Relaxed structures: Fm-3m Ca(100) on Pm-3m CsCl(110)

3 cells of Ca(100) on 2 of CsCl(110), with [011] along [001]; the film is strained by +4.2% and −1.8% in the plane and −2.0% along its normal. The learned potential PET-MAD placed the film on the substrate, for up to three pairs of terminations. DFT then relaxed up to 6 Å on each side of the interface, with the rest of the substrate held and the rest of the film rigid, and the same atoms of each slab alone.

The interface (Ca15Cl14Cs14), relaxed in r2SCAN+rVV10:
43
Lattice="4.0925 0 0 0 11.5753 0 0 0 44.8" pbc="T T F"
Cs 0.004 0 6.797
Cl 2.047 2.89 6.818
Cs 0.004 5.787 6.797
Cl 2.047 8.677 6.818
Cl 2.044 0.001 9.664
Cs 0.008 2.9 9.685
Cl 2.044 5.788 9.664
Cs 0.008 8.688 9.685
Cs 0 0 12.596
Cl 2.046 2.894 12.596
Cs 0 5.788 12.596
Cl 2.046 8.681 12.596
Cl 2.046 0 15.49
Cs 0 2.894 15.49
Cl 2.046 5.788 15.49
Cs 0 8.681 15.49
Cs 0 0 18.384
Cl 2.046 2.894 18.384
Cs 0 5.788 18.384
Cl 2.046 8.681 18.384
Cl 2.056 0.002 21.201
Cs 0.008 2.914 21.299
Cl 2.057 5.79 21.312
Cs 0.009 8.665 21.3
Cs 0.018 0.006 23.997
Cs 0.024 5.794 24.234
Cl 2.066 2.808 24.27
Cl 2.068 8.778 24.271
Ca 2.076 2.161 27.106
Ca 2.079 9.427 27.107
Ca 2.096 5.794 27.974
Ca 0.035 0.006 29.75
Ca 0.045 3.735 30.136
Ca 0.045 7.853 30.136
Ca 2.089 1.935 32.69
Ca 2.089 5.794 32.69
Ca 2.089 9.652 32.69
Ca 0.041 0.001 35.392
Ca 0.041 3.86 35.392
Ca 0.041 7.718 35.392
Ca 2.089 1.925 38.023
Ca 2.089 5.783 38.023
Ca 2.089 9.642 38.023

The strained slab of Fm-3m Ca(100) alone (Ca15), relaxed in r2SCAN+rVV10:
15
Lattice="4.0925 0 0 0 11.5753 0 0 0 24" pbc="T T F"
Ca 2.098 1.927 6.669
Ca 2.098 5.786 6.669
Ca 2.098 9.644 6.669
Ca 0.05 0.003 9.3
Ca 0.05 3.862 9.3
Ca 0.05 7.72 9.3
Ca 2.099 1.938 11.999
Ca 2.099 5.796 11.999
Ca 2.099 9.654 11.999
Ca 0.05 0.004 14.7
Ca 0.05 3.862 14.7
Ca 0.05 7.72 14.7
Ca 2.098 1.927 17.331
Ca 2.098 5.786 17.331
Ca 2.098 9.644 17.331
